Relaxed point defects in Li3Ir4Ga8 (Pm-3m)

Each is one defect in a periodic cell, named by the atoms that it adds and removes. Nearby atoms may have rearranged, and its site needn't be the most stable one. Unless it was free, the lattice is the bulk crystal's, which may come from another functional.

One interstitial H atom (Ga8HIr4Li3), relaxed in r2SCAN with the lattice free:
16
Lattice="6.0336 0 0.0477 6.0336 6.1246 0.0476 6.0814 0 6.0812" pbc="T T T"
Ir 5.959 3.071 0.049
Ir 2.98 0.009 0.117
Li 9.021 3.071 0.146
Ga 7.254 1.349 1.345
Ga 7.254 4.793 1.345
Ga 4.529 1.488 1.575
Ga 10.563 4.654 1.622
H 8.124 3.071 2.215
Ir 6.074 0.009 3.104
Li 8.983 0.009 3.074
Li 12.089 3.071 3.159
Ir 9.278 3.071 3.369
Ga 7.532 1.488 4.653
Ga 13.565 4.654 4.701
Ga 10.662 1.406 4.753
Ga 10.662 4.737 4.753
